Relaxed crystal structures

K2ReF8 (Pnma), relaxed in r2SCAN+rVV10:
{"group": "Pnma", "cell": {"a": 8.479, "b": 5.784, "c": 12.32}, "sites": [["K", "4c", 0.0559, 0.25, 0.2103], ["K", "4c", 0.1692, 0.25, 0.5595], ["Re", "4c", 0.2119, 0.25, 0.8779], ["F", "4c", -0.0095, 0.25, 0.8403], ["F", "4c", 0.2671, 0.25, 0.032], ["F", "8d", 0.1046, 0.5468, 0.3859], ["F", "8d", 0.1271, 0.5284, 0.9365], ["F", "8d", 0.2011, 0.0463, 0.7517]]}

Rb2MnF8 (Pnma), relaxed in r2SCAN+rVV10:
{"group": "Pnma", "cell": {"a": 9.123, "b": 5.68, "c": 12.241}, "sites": [["Rb", "4c", 0.0687, 0.25, 0.1757], ["Rb", "4c", 0.1346, 0.25, 0.5549], ["Mn", "4c", 0.2151, 0.25, 0.8774], ["F", "4c", 0.0048, 0.25, 0.8547], ["F", "4c", 0.3153, 0.25, 0.0236], ["F", "8d", 0.1246, 0.5493, 0.3655], ["F", "8d", 0.1423, 0.493, 0.9549], ["F", "8d", 0.1814, 0.0481, 0.7598]]}

Cs2MnF8 (Pnma), relaxed in r2SCAN+rVV10:
{"group": "Pnma", "cell": {"a": 9.36, "b": 6.029, "c": 12.918}, "sites": [["Cs", "4c", 0.0739, 0.25, 0.1777], ["Cs", "4c", 0.1403, 0.25, 0.5553], ["Mn", "4c", 0.2093, 0.25, 0.8776], ["F", "4c", 0.0036, 0.25, 0.8579], ["F", "4c", 0.309, 0.25, 0.0148], ["F", "8d", 0.1346, 0.5611, 0.3647], ["F", "8d", 0.1394, 0.4797, 0.9512], ["F", "8d", 0.1747, 0.0604, 0.7662]]}

K2MnF8 (Pnma), relaxed in r2SCAN+rVV10:
{"group": "Pnma", "cell": {"a": 8.874, "b": 5.451, "c": 11.704}, "sites": [["K", "4c", 0.0634, 0.25, 0.1761], ["K", "4c", 0.1335, 0.25, 0.5551], ["Mn", "4c", 0.2204, 0.25, 0.8776], ["F", "4c", 0.0051, 0.25, 0.8505], ["F", "4c", 0.32, 0.25, 0.0319], ["F", "8d", 0.1146, 0.5403, 0.3678], ["F", "8d", 0.1435, 0.5019, 0.958], ["F", "8d", 0.1888, 0.0392, 0.7544]]}

Na2MnF8 (Pnma), relaxed in r2SCAN+rVV10:
{"group": "Pnma", "cell": {"a": 8.191, "b": 5.211, "c": 10.919}, "sites": [["Na", "4c", 0.0364, 0.25, 0.2039], ["Na", "4c", 0.1534, 0.25, 0.5604], ["Mn", "4c", 0.2342, 0.25, 0.8794], ["F", "4c", 0.0125, 0.25, 0.8319], ["F", "4c", 0.3019, 0.25, 0.0489], ["F", "8d", 0.0848, 0.5298, 0.3866], ["F", "8d", 0.1414, 0.5246, 0.9512], ["F", "8d", 0.2244, 0.0303, 0.7427]]}

Rb2CrF8 (Pnma), relaxed in r2SCAN+rVV10:
{"group": "Pnma", "cell": {"a": 9.004, "b": 5.59, "c": 12.466}, "sites": [["Rb", "4c", 0.0765, 0.25, 0.1738], ["Rb", "4c", 0.1364, 0.25, 0.5555], ["Cr", "4c", 0.2134, 0.25, 0.8731], ["F", "4c", -0.0041, 0.25, 0.8496], ["F", "4c", 0.3226, 0.25, 0.021], ["F", "8d", 0.1272, 0.5455, 0.3637], ["F", "8d", 0.1373, 0.4832, 0.9543], ["F", "8d", 0.1771, 0.0442, 0.76]]}

Rb2MoF8 (Pnma), relaxed in r2SCAN+rVV10:
{"group": "Pnma", "cell": {"a": 9.122, "b": 5.747, "c": 12.567}, "sites": [["Rb", "4c", 0.0724, 0.25, 0.1797], ["Rb", "4c", 0.1373, 0.25, 0.5541], ["Mo", "4c", 0.2134, 0.25, 0.8746], ["F", "4c", 0.0013, 0.25, 0.8498], ["F", "4c", 0.3089, 0.25, 0.0195], ["F", "8d", 0.1191, 0.5427, 0.3651], ["F", "8d", 0.1361, 0.5053, 0.952], ["F", "8d", 0.184, 0.0427, 0.7545]]}
